Relaxed point defects in MoTa2C3 (C2/m)

Each is one defect in a periodic cell, named by the atoms that it adds and removes. Nearby atoms may have rearranged, and its site needn't be the most stable one. Unless it was free, the lattice is the bulk crystal's, which may come from another functional.

O in place of one C atom (C35Mo12OTa24), relaxed in r2SCAN:
72
Lattice="0 9.4146 0 -8.1585 -4.7073 -0.0063 -3.6178 0 10.1885" pbc="T T T"
Ta -8.146 0.002 0.009
Ta -2.676 0.003 0.015
Mo -2.788 3.064 0.014
Mo -2.781 6.354 0.007
C -7.253 -1.579 1.274
C -4.523 0.002 1.255
C -1.767 1.543 1.29
C -7.252 1.582 1.273
C -4.546 3.168 1.304
C -1.81 4.71 1.267
C -4.544 6.251 1.3
C -1.769 7.876 1.291
O -7.177 4.713 1.372
Ta -3.641 1.613 2.533
Ta -3.641 7.808 2.534
Ta -6.298 -3.054 2.642
Ta -9.055 -1.605 2.554
Ta -6.334 0.002 2.554
Ta -9.05 1.611 2.553
Ta -6.296 3.058 2.64
Ta -3.618 4.713 2.559
Ta -1.018 0.004 2.655
C -8.135 -3.156 3.809
C -5.416 -1.54 3.823
C -8.185 0.001 3.796
C -2.724 0.002 3.817
C -5.424 1.547 3.827
C -8.132 3.161 3.806
C -2.704 3.152 3.81
C -5.451 4.708 3.803
C -2.708 6.267 3.813
Mo -7.251 -1.526 5.038
Mo -7.271 1.529 5.049
Mo -4.53 3.161 5.05
Mo -9.942 -3.104 5.097
Ta -4.499 0.003 5.069
Mo -9.931 3.106 5.083
Ta -7.234 4.708 5.085
Ta -1.81 4.709 5.092
Mo -4.552 6.259 5.06
C -9.052 -1.543 6.368
C -6.325 0.003 6.366
C -9.056 1.546 6.371
C -3.615 1.563 6.372
C -6.343 3.147 6.38
C -9.054 4.708 6.367
C -3.621 4.711 6.371
C -6.345 6.271 6.382
C -3.613 7.855 6.37
Ta -8.169 -3.11 7.608
Ta -10.863 -1.6 7.635
Ta -10.861 1.601 7.635
Ta -5.418 1.577 7.627
Ta -8.17 3.114 7.61
Ta -5.419 7.841 7.628
Ta -8.16 -0.002 7.685
Ta -10.877 4.708 7.718
Ta -5.408 4.707 7.695
C -9.943 -3.165 8.903
C -7.244 -1.546 8.899
C -9.964 0.002 8.925
C -4.51 0.003 8.946
C -7.243 1.55 8.897
C -9.948 3.169 8.905
C -4.552 3.165 8.912
C -7.251 4.708 8.917
C -4.549 6.252 8.909
Mo -3.641 1.726 10.01
Mo -3.65 7.694 10.013
Ta -8.939 4.707 10.139
Mo -9.073 -1.658 10.177
Mo -9.067 1.662 10.172
